Relaxed structures: P63/mmc Ti2AlC(0001) on R-3m RbSmO2(0001)

8 cells of Ti2AlC(0001) on 6 of RbSmO2(0001), with [11-20] along [1-100]; the film is strained by +1.4% and +1.4% in the plane and −0.6% along its normal. The learned potential PET-MAD placed the film on the substrate, for up to three pairs of terminations. DFT then relaxed up to 6 Å on each side of the interface, with the rest of the substrate held and the rest of the film rigid, and the same atoms of each slab alone.

The interface (16 Al, 16 C, 36 O, 18 Rb, 18 Sm and 32 Ti atoms), relaxed in r2SCAN+rVV10:
136
Lattice="-5.358 -3.0935 0 5.358 -9.2804 0 0 0 48" pbc="T T F"
Rb 1.656 -9.359 6.927
Rb -0.13 -6.265 6.927
Rb -1.916 -3.172 6.927
O 1.711 -7.261 8.737
O -0.075 -4.167 8.737
O -1.861 -1.074 8.737
O 0.042 -10.286 8.859
O -1.744 -7.192 8.859
O -3.53 -4.099 8.859
Sm 3.583 -8.242 9.811
Sm 1.797 -5.149 9.811
Sm 0.011 -2.055 9.811
Sm 1.767 -11.352 9.946
Sm -0.019 -8.259 9.946
Sm -1.805 -5.165 9.946
O 1.807 -9.267 11.036
O 0.021 -6.173 11.036
O 3.53 -6.21 10.983
O -1.765 -3.08 11.036
O 1.744 -3.116 10.983
O -0.042 -0.023 10.983
Rb 0 -10.312 13.069
Rb -1.786 -7.218 13.069
Rb 1.786 -7.218 13.069
Rb -3.572 -4.125 13.069
Rb 0 -4.125 13.069
Rb -1.786 -1.031 13.069
O 0 -8.249 15.142
O 3.572 -8.249 15.142
O -1.786 -5.156 15.142
O 1.786 -5.156 15.142
O -3.572 -2.062 15.142
O 0 -2.062 15.142
Sm 1.786 -9.28 16.32
Sm 0 -6.187 16.32
Sm 3.572 -6.187 16.32
Sm -1.786 -3.094 16.32
Sm 1.786 -3.093 16.32
Sm 0 0 16.32
O 0 -10.312 17.499
O -1.786 -7.218 17.499
O 1.786 -7.218 17.499
O -3.572 -4.125 17.499
O 0 -4.125 17.499
O -1.786 -1.031 17.499
Rb 0 -8.249 19.572
Rb 3.572 -8.249 19.572
Rb -1.786 -5.156 19.572
Rb 1.786 -5.156 19.572
Rb -3.572 -2.062 19.572
Rb 0 -2.062 19.572
O -1.74 -9.255 21.649
O 1.752 -9.3 21.577
O -3.526 -6.161 21.649
O -0.033 -6.207 21.577
O -5.312 -3.068 21.65
O -1.819 -3.114 21.577
Sm 1.795 -7.214 22.727
Sm 0.009 -4.12 22.726
Sm -1.777 -1.027 22.726
Sm -0.009 -10.318 22.908
Sm -1.795 -7.224 22.907
Sm -3.58 -4.13 22.909
O 3.513 -8.285 23.86
O 1.727 -5.191 23.859
O -0.059 -2.097 23.859
O 0.082 -8.202 23.986
O -1.703 -5.109 23.986
O -3.488 -2.015 23.987
Rb 1.914 -9.203 25.855
Rb 0.124 -6.117 25.856
Rb -1.645 -3.016 25.856
Ti 0.996 -8.767 29.88
Ti -1.68 -7.217 29.872
Ti 3.663 -7.227 29.866
Ti 0.98 -5.682 29.882
Ti -1.681 -4.128 29.88
Ti -4.36 -2.578 29.871
Ti 0.983 -2.587 29.867
Ti -1.697 -1.043 29.879
C 0.096 -10.319 30.966
C 2.778 -8.771 30.977
C 0.097 -7.226 30.981
C -2.583 -5.678 30.966
C 2.778 -5.678 30.962
C 0.099 -4.13 30.98
C -2.582 -2.586 30.98
C 0.099 -1.038 30.963
Ti 1.882 -10.319 32.142
Ti -0.797 -8.774 32.136
Ti 4.564 -8.772 32.135
Ti 1.886 -7.223 32.142
Ti -0.797 -5.678 32.143
Ti -3.477 -4.133 32.137
Ti 1.886 -4.131 32.136
Ti -0.793 -2.582 32.142
Al 0.993 -8.776 34.392
Al -1.686 -7.229 34.392
Al 3.672 -7.229 34.392
Al 0.993 -5.682 34.392
Al -1.686 -4.135 34.392
Al -4.365 -2.589 34.392
Al 0.993 -2.589 34.392
Al -1.686 -1.042 34.392
Ti 1.887 -10.324 36.626
Ti -0.792 -8.778 36.626
Ti 4.566 -8.778 36.626
Ti 1.887 -7.231 36.626
Ti -0.792 -5.684 36.626
Ti -3.471 -4.138 36.626
Ti 1.887 -4.137 36.626
Ti -0.792 -2.591 36.626
C 0.101 -10.325 37.763
C 2.78 -8.778 37.763
C 0.101 -7.231 37.763
C -2.578 -5.685 37.763
C 2.78 -5.685 37.763
C 0.101 -4.138 37.763
C -2.578 -2.591 37.763
C 0.101 -1.044 37.763
Ti 0.994 -8.778 38.914
Ti -1.685 -7.231 38.914
Ti 3.673 -7.231 38.914
Ti 0.994 -5.684 38.914
Ti -1.685 -4.138 38.914
Ti -4.364 -2.591 38.914
Ti 0.994 -2.591 38.914
Ti -1.685 -1.044 38.914
Al 1.895 -10.325 41.132
Al -0.784 -8.778 41.132
Al 4.574 -8.778 41.132
Al 1.895 -7.231 41.132
Al -0.784 -5.684 41.132
Al -3.463 -4.138 41.132
Al 1.895 -4.138 41.132
Al -0.784 -2.591 41.132

The strained slab of P63/mmc Ti2AlC(0001) alone (16 Al, 16 C and 32 Ti atoms), relaxed in r2SCAN+rVV10:
64
Lattice="-5.358 -3.0935 0 5.358 -9.2804 0 0 0 25.6" pbc="T T F"
Ti 0.989 -8.765 7.164
Ti -1.691 -7.218 7.164
Ti 3.667 -7.218 7.164
Ti 0.989 -5.672 7.163
Ti -1.691 -4.125 7.164
Ti -4.369 -2.578 7.163
Ti 0.989 -2.578 7.163
Ti -1.691 -1.032 7.164
C 0.096 -10.313 8.259
C 2.775 -8.767 8.26
C 0.096 -7.22 8.26
C -2.583 -5.673 8.26
C 2.775 -5.673 8.26
C 0.096 -4.126 8.259
C -2.583 -2.58 8.26
C 0.096 -1.033 8.26
Ti 1.882 -10.313 9.429
Ti -0.797 -8.766 9.429
Ti 4.561 -8.766 9.429
Ti 1.882 -7.22 9.429
Ti -0.797 -5.673 9.429
Ti -3.476 -4.126 9.429
Ti 1.882 -4.126 9.429
Ti -0.797 -2.579 9.429
Al 0.991 -8.769 11.682
Al -1.688 -7.222 11.682
Al 3.67 -7.222 11.682
Al 0.991 -5.676 11.682
Al -1.688 -4.129 11.682
Al -4.367 -2.582 11.682
Al 0.991 -2.582 11.682
Al -1.688 -1.036 11.682
Ti 1.885 -10.318 13.917
Ti -0.794 -8.771 13.917
Ti 4.564 -8.771 13.917
Ti 1.885 -7.224 13.917
Ti -0.794 -5.678 13.917
Ti -3.473 -4.131 13.917
Ti 1.885 -4.131 13.917
Ti -0.794 -2.584 13.917
C 0.099 -10.319 15.053
C 2.778 -8.772 15.053
C 0.099 -7.225 15.053
C -2.58 -5.678 15.053
C 2.778 -5.678 15.053
C 0.099 -4.132 15.053
C -2.58 -2.585 15.053
C 0.099 -1.038 15.053
Ti 0.992 -8.771 16.204
Ti -1.687 -7.225 16.204
Ti 3.671 -7.225 16.204
Ti 0.992 -5.678 16.204
Ti -1.687 -4.131 16.204
Ti -4.366 -2.584 16.204
Ti 0.992 -2.584 16.204
Ti -1.687 -1.038 16.204
Al 1.893 -10.318 18.422
Al -0.786 -8.771 18.422
Al 4.572 -8.771 18.422
Al 1.893 -7.225 18.422
Al -0.786 -5.678 18.422
Al -3.465 -4.131 18.422
Al 1.893 -4.131 18.422
Al -0.786 -2.584 18.422

The interface (16 Al, 16 C, 36 O, 18 Rb, 18 Sm and 32 Ti atoms), relaxed in r2SCAN+rVV10:
136
Lattice="-5.358 -3.0935 0 5.358 -9.2804 0 0 0 48" pbc="T T F"
Rb 1.656 -9.359 7.177
Rb -0.13 -6.265 7.177
Rb -1.916 -3.172 7.177
O 1.711 -7.261 8.987
O -0.075 -4.167 8.987
O -1.861 -1.074 8.987
O 0.042 -10.286 9.108
O -1.744 -7.192 9.108
O -3.53 -4.099 9.108
Sm 3.583 -8.242 10.06
Sm 1.797 -5.149 10.06
Sm 0.011 -2.055 10.06
Sm 1.767 -11.352 10.196
Sm -0.019 -8.259 10.196
Sm -1.805 -5.165 10.196
O 3.53 -6.21 11.233
O 1.744 -3.116 11.233
O -0.042 -0.023 11.233
O 1.807 -9.267 11.286
O 0.021 -6.173 11.286
O -1.765 -3.08 11.286
Rb 0 -10.312 13.318
Rb -1.786 -7.218 13.318
Rb 1.786 -7.218 13.318
Rb -3.572 -4.125 13.318
Rb 0 -4.125 13.318
Rb -1.786 -1.031 13.318
O 0 -8.249 15.391
O 3.572 -8.249 15.391
O -1.786 -5.156 15.391
O 1.786 -5.156 15.391
O -3.572 -2.062 15.391
O 0 -2.062 15.391
Sm 1.786 -9.28 16.57
Sm 0 -6.187 16.57
Sm 3.572 -6.187 16.57
Sm -1.786 -3.094 16.57
Sm 1.786 -3.093 16.57
Sm 0 0 16.57
O 0 -10.312 17.749
O -1.786 -7.218 17.749
O 1.786 -7.218 17.749
O -3.572 -4.125 17.749
O 0 -4.125 17.749
O -1.786 -1.031 17.749
Rb 0 -8.249 19.822
Rb 3.572 -8.249 19.822
Rb -1.786 -5.156 19.822
Rb 1.786 -5.156 19.822
Rb -3.572 -2.062 19.822
Rb 0 -2.062 19.822
O 1.75 -9.303 21.821
O -0.037 -6.208 21.821
O -1.823 -3.115 21.823
O -1.741 -9.255 21.892
O -3.528 -6.162 21.894
O -5.314 -3.069 21.894
Sm 1.795 -7.213 22.957
Sm 0.008 -4.121 22.962
Sm -1.778 -1.027 22.962
Sm -0.013 -10.32 23.142
Sm -1.799 -7.225 23.142
Sm -3.585 -4.133 23.144
O 3.51 -8.284 24.101
O 1.725 -5.192 24.102
O -0.061 -2.098 24.104
O 0.082 -8.202 24.232
O -1.705 -5.11 24.232
O -3.491 -2.016 24.233
Rb 1.91 -9.201 26.044
Rb 0.129 -6.12 26.047
Rb -1.658 -3.026 26.052
Al -0.365 -11.212 29.643
Al -3.039 -6.579 29.639
Al 2.318 -6.579 29.647
Al 2.325 -9.675 29.677
Al -0.361 -8.127 29.651
Al -0.378 -4.997 29.668
Al -3.064 -3.475 29.663
Al -0.358 -1.915 29.658
Ti 0.529 -9.668 31.858
Ti -2.15 -8.12 31.852
Ti 3.209 -8.12 31.858
Ti 0.529 -6.572 31.853
Ti -2.153 -5.026 31.858
Ti -4.831 -3.477 31.861
Ti 0.53 -3.476 31.858
Ti -2.148 -1.936 31.863
C 1.422 -11.212 33.012
C -1.258 -9.664 33.007
C 4.1 -9.665 33.012
C 1.421 -8.118 33.007
C -1.258 -6.572 33.006
C -3.937 -5.024 33.011
C 1.421 -5.025 33.006
C -1.257 -3.48 33.011
Ti -0.366 -11.209 34.135
Ti 2.313 -9.662 34.135
Ti -0.366 -8.116 34.132
Ti -3.044 -6.571 34.133
Ti 2.313 -6.569 34.132
Ti -0.365 -5.024 34.133
Ti -3.044 -3.477 34.136
Ti -0.365 -1.93 34.136
Al 0.527 -9.662 36.4
Al -2.152 -8.115 36.4
Al 3.206 -8.115 36.4
Al 0.527 -6.568 36.4
Al -2.152 -5.021 36.4
Al -4.831 -3.475 36.4
Al 0.527 -3.475 36.4
Al -2.152 -1.928 36.4
Ti -0.368 -11.209 38.646
Ti 2.311 -9.663 38.646
Ti -0.368 -8.116 38.646
Ti -3.047 -6.569 38.646
Ti 2.311 -6.569 38.646
Ti -0.368 -5.022 38.646
Ti -3.047 -3.476 38.646
Ti -0.368 -1.929 38.646
C 1.418 -11.209 39.786
C -1.261 -9.663 39.786
C 4.097 -9.663 39.786
C 1.418 -8.116 39.786
C -1.261 -6.569 39.786
C -3.94 -5.022 39.786
C 1.418 -5.022 39.786
C -1.261 -3.476 39.786
Ti 0.524 -9.664 40.911
Ti -2.155 -8.117 40.911
Ti 3.203 -8.117 40.911
Ti 0.524 -6.57 40.911
Ti -2.155 -5.023 40.911
Ti -4.834 -3.477 40.911
Ti 0.524 -3.477 40.911
Ti -2.155 -1.93 40.911

The strained slab of P63/mmc Ti2AlC(0001) alone (16 Al, 16 C and 32 Ti atoms), relaxed in r2SCAN+rVV10:
64
Lattice="-5.358 -3.0935 0 5.358 -9.2804 0 0 0 25.6" pbc="T T F"
Al -0.364 -11.214 7.165
Al 2.315 -9.668 7.165
Al -0.364 -8.12 7.165
Al -3.043 -6.574 7.165
Al 2.315 -6.574 7.165
Al -0.364 -5.028 7.165
Al -3.043 -3.481 7.165
Al -0.364 -1.934 7.165
Ti 0.529 -9.67 9.373
Ti -2.15 -8.123 9.373
Ti 3.208 -8.123 9.373
Ti 0.529 -6.577 9.373
Ti -2.15 -5.03 9.373
Ti -4.829 -3.483 9.373
Ti 0.529 -3.483 9.373
Ti -2.15 -1.936 9.373
C 1.422 -11.216 10.526
C -1.258 -9.669 10.526
C 4.101 -9.669 10.526
C 1.422 -8.122 10.526
C -1.257 -6.576 10.526
C -3.936 -5.029 10.526
C 1.422 -5.029 10.526
C -1.257 -3.482 10.526
Ti -0.365 -11.214 11.649
Ti 2.314 -9.668 11.649
Ti -0.365 -8.121 11.649
Ti -3.045 -6.574 11.649
Ti 2.314 -6.574 11.649
Ti -0.365 -5.028 11.649
Ti -3.044 -3.481 11.649
Ti -0.365 -1.934 11.649
Al 0.526 -9.668 13.915
Al -2.153 -8.121 13.915
Al 3.205 -8.121 13.915
Al 0.526 -6.575 13.915
Al -2.153 -5.028 13.915
Al -4.832 -3.481 13.915
Al 0.526 -3.481 13.915
Al -2.153 -1.935 13.915
Ti -0.368 -11.216 16.161
Ti 2.311 -9.669 16.161
Ti -0.368 -8.122 16.161
Ti -3.047 -6.576 16.161
Ti 2.311 -6.576 16.161
Ti -0.368 -5.029 16.161
Ti -3.047 -3.482 16.161
Ti -0.368 -1.935 16.161
C 1.418 -11.216 17.301
C -1.261 -9.669 17.301
C 4.097 -9.669 17.301
C 1.418 -8.123 17.301
C -1.261 -6.576 17.301
C -3.94 -5.029 17.301
C 1.418 -5.029 17.301
C -1.261 -3.482 17.301
Ti 0.524 -9.67 18.426
Ti -2.155 -8.123 18.426
Ti 3.203 -8.123 18.426
Ti 0.524 -6.576 18.426
Ti -2.155 -5.03 18.426
Ti -4.834 -3.483 18.426
Ti 0.524 -3.483 18.426
Ti -2.155 -1.936 18.426
